Relaxed point defects in Co3C (Pnma)

Each is one defect in a periodic cell, named by the atoms that it adds and removes. Nearby atoms may have rearranged, and its site needn't be the most stable one. Unless it was free, the lattice is the bulk crystal's, which may come from another functional.

Cr in place of one Co atom (C24Co71Cr, net moment 95.1 μB), relaxed in r2SCAN:
96
Lattice="4.8984 -6.645 -4.4318 -4.8984 -6.645 -4.4318 0 -6.645 -17.7271" pbc="T T T"
C -0.619 -18.259 -24.127
Co 0.885 -17.058 -23.641
Co -0.185 -14.943 -22.853
C -1.868 -14.959 -21.913
C 3.023 -14.972 -21.922
Co 1.554 -16.154 -21.408
Co 1.54 -13.751 -21.436
Co -3.325 -13.735 -21.448
Co -0.892 -16.148 -20.675
Co -0.908 -13.742 -20.667
Co -2.259 -11.61 -20.661
Co 2.614 -11.617 -20.65
C 0.583 -14.939 -20.188
C -0.591 -11.628 -19.703
Cr -4.023 -12.863 -19.227
Co 0.884 -12.825 -19.213
Co 0.886 -10.423 -19.204
Co -1.549 -12.819 -18.455
Co 3.335 -12.813 -18.464
Co -1.566 -10.422 -18.46
Co -0.186 -14.951 -18.429
Co 3.324 -10.414 -18.446
Co -0.184 -8.305 -18.433
C -3.041 -11.634 -17.951
C 1.847 -11.63 -17.975
Co 1.562 -13.759 -16.998
Co 0.181 -11.625 -17.018
Co 1.542 -9.499 -16.974
Co -0.921 -7.109 -16.287
Co -0.886 -13.748 -16.243
Co -2.267 -11.625 -16.204
Co 2.634 -11.633 -16.224
Co -0.879 -9.5 -16.229
C 0.594 -14.944 -15.755
C 0.602 -8.205 -15.747
C -0.585 -11.655 -15.261
Co 0.896 -12.845 -14.78
Co 0.899 -10.453 -14.769
Co -4.007 -10.425 -14.766
Co -2.633 -8.301 -14.808
Co 2.282 -8.343 -14.787
Co -0.175 -14.957 -13.999
Co -1.56 -12.836 -14.025
Co -1.555 -10.438 -14.032
Co 3.347 -10.444 -14.013
Co -0.183 -8.34 -14.007
C 1.866 -11.66 -13.535
C -3.039 -11.63 -13.542
C -1.855 -8.318 -13.055
C 3.042 -8.301 -13.031
Co 0.178 -11.633 -12.595
Co -3.339 -9.508 -12.564
Co 1.559 -9.512 -12.563
Co 0.171 -4.999 -12.577
Co 1.575 -7.11 -12.537
Co -2.271 -11.63 -11.789
Co 2.632 -11.626 -11.782
Co -0.887 -9.515 -11.816
Co 4.014 -9.507 -11.807
Co -0.88 -7.116 -11.833
C 0.593 -8.319 -11.323
C -0.588 -11.624 -10.837
C -0.584 -4.967 -10.826
Co 0.892 -12.835 -10.36
Co -2.619 -8.312 -10.384
Co 2.276 -8.305 -10.376
Co 0.893 -10.436 -10.34
Co 0.889 -6.18 -10.342
Co -1.561 -10.425 -9.597
Co -0.171 -8.308 -9.568
Co -1.549 -6.195 -9.614
C -1.858 -8.303 -8.628
C 3.037 -8.306 -8.622
Co 0.188 -11.618 -8.162
Co 0.176 -4.985 -8.159
Co -3.34 -9.5 -8.123
Co 1.556 -9.498 -8.128
Co -3.331 -7.102 -8.138
Co 1.556 -7.105 -8.128
Co -0.898 -9.512 -7.381
Co -0.884 -7.114 -7.388
Co 4.005 -7.105 -7.382
C 0.59 -8.311 -6.883
C -0.581 -4.971 -6.405
Co -2.623 -8.307 -5.952
Co 2.271 -8.299 -5.947
Co 0.892 -6.182 -5.919
Co 0.897 -3.782 -5.911
Co -1.547 -6.183 -5.186
Co 3.335 -6.174 -5.179
Co -1.558 -3.783 -5.159
C -3.033 -5.021 -4.682
C 1.856 -4.99 -4.678
Co 0.18 -4.973 -3.731
Co -0.884 -2.853 -2.95
C 0.593 -1.641 -2.461

Cr in place of one C atom (C23Co72Cr, net moment 92.7 μB), relaxed in r2SCAN:
96
Lattice="4.8984 -6.645 -4.4318 -4.8984 -6.645 -4.4318 0 -6.645 -17.7271" pbc="T T T"
C -0.606 -18.278 -24.109
Co 0.816 -17.036 -23.681
Co -0.188 -14.94 -22.898
C 3.067 -14.962 -21.968
C -1.864 -15.062 -21.924
Co 1.572 -16.153 -21.42
Co -3.309 -13.752 -21.406
Co 1.551 -13.751 -21.448
Co -0.869 -13.817 -20.79
Co -0.874 -16.199 -20.669
Co 2.616 -11.625 -20.651
Co -2.236 -11.621 -20.589
C 0.592 -14.961 -20.191
C -0.66 -11.632 -19.482
Co -4.077 -12.868 -19.246
Co 0.898 -12.858 -19.239
Co 0.898 -10.4 -19.248
Co -1.416 -13.216 -18.6
Co -1.398 -10.04 -18.582
Co 3.312 -12.829 -18.464
Co 3.312 -10.418 -18.467
Co -0.084 -15.096 -18.406
Co -0.074 -8.141 -18.409
Cr -2.599 -11.626 -17.993
C 1.802 -11.618 -17.966
Co 0.039 -11.64 -17.122
Co 1.543 -13.755 -17.004
Co 1.524 -9.535 -16.989
Co -0.923 -13.742 -16.25
Co -0.926 -7.124 -16.266
Co 2.593 -11.651 -16.231
Co -0.923 -9.544 -16.224
Co -2.331 -11.659 -15.894
C 0.571 -14.929 -15.772
C 0.553 -8.318 -15.784
C -0.571 -11.657 -15.277
Co 2.22 -8.414 -14.85
Co 0.878 -12.853 -14.785
Co 0.866 -10.471 -14.763
Co -2.627 -8.335 -14.812
Co -4.019 -10.477 -14.747
Co -0.18 -14.951 -14.023
Co 3.327 -10.463 -14.037
Co -1.537 -10.429 -13.951
Co -0.196 -8.318 -14.012
Co -1.528 -12.867 -13.949
C -3.033 -11.676 -13.53
C 1.85 -11.669 -13.543
C 3.063 -8.323 -13.111
C -1.864 -8.308 -13.044
Co 0.185 -11.618 -12.568
Co 1.552 -9.507 -12.578
Co 1.565 -7.12 -12.568
Co 0.139 -4.994 -12.629
Co -3.328 -9.514 -12.529
Co -2.27 -11.62 -11.763
Co 2.627 -11.612 -11.794
Co -0.884 -9.493 -11.787
Co 3.996 -9.508 -11.812
Co -0.893 -7.101 -11.836
C 0.588 -8.293 -11.307
C -0.604 -5.012 -10.857
C -0.585 -11.596 -10.819
Co -2.64 -8.306 -10.39
Co 2.271 -8.305 -10.383
Co 0.929 -12.76 -10.341
Co 0.896 -10.391 -10.339
Co 0.851 -6.229 -10.319
Co -1.568 -10.415 -9.6
Co -0.181 -8.316 -9.551
Co -1.574 -6.207 -9.607
C -1.873 -8.262 -8.636
C 3.04 -8.213 -8.627
Co -3.346 -9.5 -8.151
Co 0.179 -4.981 -8.156
Co 0.181 -11.625 -8.139
Co 1.571 -9.499 -8.134
Co -3.348 -7.089 -8.122
Co 1.542 -7.086 -8.103
Co -0.927 -9.483 -7.416
Co -0.901 -7.083 -7.367
Co 4.03 -7.072 -7.319
C 0.567 -8.32 -6.923
C -0.601 -4.953 -6.411
Co 2.229 -8.205 -5.975
Co -2.623 -8.27 -5.945
Co 0.869 -6.14 -5.886
Co 0.88 -3.764 -5.907
Co -1.558 -6.15 -5.154
Co 3.333 -6.147 -5.156
Co -1.558 -3.779 -5.169
C 1.835 -4.94 -4.666
C -3.036 -4.931 -4.631
Co 0.164 -4.989 -3.631
Co -0.876 -2.801 -3.062
C 0.598 -1.677 -2.469
